Relaxed surfaces of Ag2ZnSnS4 (I-42m)

Miller indices refer to the conventional cell with roughly a = 5.6 Å, c = 12.2 Å. A slab's termination, or an adsorbate's site, needn't be the most stable one. Unless it was free, the lattice is the bulk crystal's, which may come from another functional.

A (001) slab (6 Ag, 12 S, 3 Sn and 3 Zn atoms), relaxed in r2SCAN+rVV10:
24
Lattice="5.4461 0 0 0 5.4461 0 0 0 32.6526" pbc="T T F"
Ag 0 2.723 8.338
S 3.858 1.107 8.804
S 1.588 4.339 8.804
Zn 0 0 10.193
Sn 2.723 2.723 10.251
S 1.276 1.361 11.641
S 4.17 4.085 11.641
Ag 2.723 0 13.208
Ag 0 2.723 13.357
S 4.027 1.373 14.927
S 1.419 4.073 14.927
Sn 0 0 16.326
Zn 2.723 2.723 16.326
S 1.419 1.373 17.726
S 4.027 4.073 17.726
Ag 0 2.723 19.295
Ag 2.723 0 19.444
S 4.17 1.361 21.012
S 1.276 4.085 21.012
Sn 2.723 2.723 22.402
Zn 0 0 22.459
S 1.588 1.107 23.848
S 3.858 4.339 23.848
Ag 0 2.723 24.315

A (001) slab (6 Ag, 12 S, 3 Sn and 3 Zn atoms), relaxed in r2SCAN+rVV10 with the first 12 atoms held:
24
Lattice="5.4461 0 0 0 5.4461 0 0 0 31.0095" pbc="T T F"
S 1.396 1.396 11.641
S 4.05 4.05 11.641
Ag 2.723 0 13.284
Ag 0 2.723 13.284
S 4.119 1.327 14.927
S 1.327 4.119 14.927
Zn 0 0 16.326
Sn 2.723 2.723 16.326
S 1.327 1.327 17.725
S 4.119 4.119 17.725
Ag 2.723 0 19.368
Ag 0 2.723 19.368
Ag 2.723 0 7.258
Ag 0 2.723 7.258
S 4.029 1.417 8.784
S 1.417 4.029 8.784
Sn 0 0 10.244
Zn 2.723 2.723 10.266
S 4.054 1.392 20.924
S 1.392 4.054 20.924
Sn 0 0 22.424
Zn 2.723 2.723 22.397
S 1.398 1.398 23.742
S 4.048 4.048 23.742

A (110) slab (6 Ag, 12 S, 3 Sn and 3 Zn atoms), relaxed in r2SCAN+rVV10:
24
Lattice="7.2005 0 0 -3.0814 6.5079 0 0 0 26.0506" pbc="T T F"
S -2.076 5.679 7.039
Ag 0.076 5.83 7.895
S -0.058 2.503 8.864
Sn 0.173 0.076 9.019
S 2.014 5.622 9.198
Zn 1.858 3.386 9.638
Ag -1.24 3.415 10.889
S 3.406 2.548 11.075
S -1.947 5.852 11.149
Ag 0.481 6.468 11.053
Zn -0.013 0.135 13.025
S -0.108 2.487 13.025
Sn 2.186 3.312 13.025
S 1.943 5.726 13.025
S -1.947 5.852 14.902
S 3.406 2.548 14.975
Ag 0.481 6.468 14.998
Ag -1.24 3.415 15.161
Zn 1.858 3.386 16.413
S 2.014 5.622 16.853
Sn 0.173 0.076 17.032
S -0.058 2.503 17.187
Ag 0.076 5.83 18.156
S -2.076 5.679 19.011

A (103) slab (8 Ag, 16 S, 4 Sn and 4 Zn atoms), relaxed in r2SCAN+rVV10 with the first 12 atoms held:
32
Lattice="5.4461 0 0 -2.723 10.1858 0 0 0 26.887" pbc="T T F"
Zn 2.723 1.45 11.266
S 1.396 3.35 11.596
Ag 2.723 5.451 12.08
S 1.327 7.497 12.605
Sn 2.723 9.452 12.893
S 4.05 1.222 13.181
Ag 0 3.267 13.706
S -1.327 5.369 14.19
Zn 0 7.268 14.519
S -1.327 9.168 14.849
Ag 2.723 1.084 15.333
S 1.327 3.129 15.858
S 1.02 4.088 7.591
S 1.37 7.837 7.877
Ag 2.61 2.457 8.128
Zn 2.244 5.9 8.438
Ag 2.799 9.033 9.294
S 4.253 1.439 9.448
Sn -0.108 3.609 9.694
S -1.418 5.642 9.923
Ag 0.366 7.617 10.163
S -1.168 9.642 11.046
Sn 2.749 5.057 16.169
S 1.447 7.1 16.381
Ag -2.372 8.981 17.206
S 4.254 0.888 17.349
Zn -0.045 2.99 17.787
Ag -0.33 6.919 18.074
S 3.952 4.725 18.212
Sn 2.319 0.678 18.737
S -1.164 8.759 19.429
S 1.258 2.528 19.638

A (112) slab (8 Ag, 16 S, 4 Sn and 4 Zn atoms), relaxed in r2SCAN+rVV10 with the first 12 atoms held:
32
Lattice="7.2005 0 0 0 7.7019 0 0 0 27.4983" pbc="T T F"
Zn 0 0 11.374
Ag 3.6 1.925 11.374
Sn 0 3.851 11.374
Ag 3.6 5.776 11.374
S 0.178 0 13.708
S 0.126 3.851 13.79
S 3.959 1.974 13.88
S 3.959 5.728 13.88
Sn 5.141 0 14.628
Ag 1.541 1.925 14.628
Zn 5.141 3.851 14.628
Ag 1.541 5.776 14.628
S 4.532 0 7.108
S 1.253 1.939 7.106
S 1.253 5.762 7.106
Sn 2.37 0 8.104
Ag 6.227 1.468 8.101
Ag 6.227 6.234 8.101
Zn 1.67 3.851 8.225
S 2.234 3.851 10.443
S 2.188 0 10.543
S 6.022 1.892 10.581
S 6.022 5.81 10.581
S 5.279 3.851 16.901
S 5.31 0 17.053
S 1.991 1.951 17.214
S 1.991 5.751 17.214
Ag 6.814 2.004 17.338
Ag 6.814 5.698 17.338
Zn 3.056 0 17.422
Sn 3.236 3.851 18.285
S 3.595 3.851 20.48
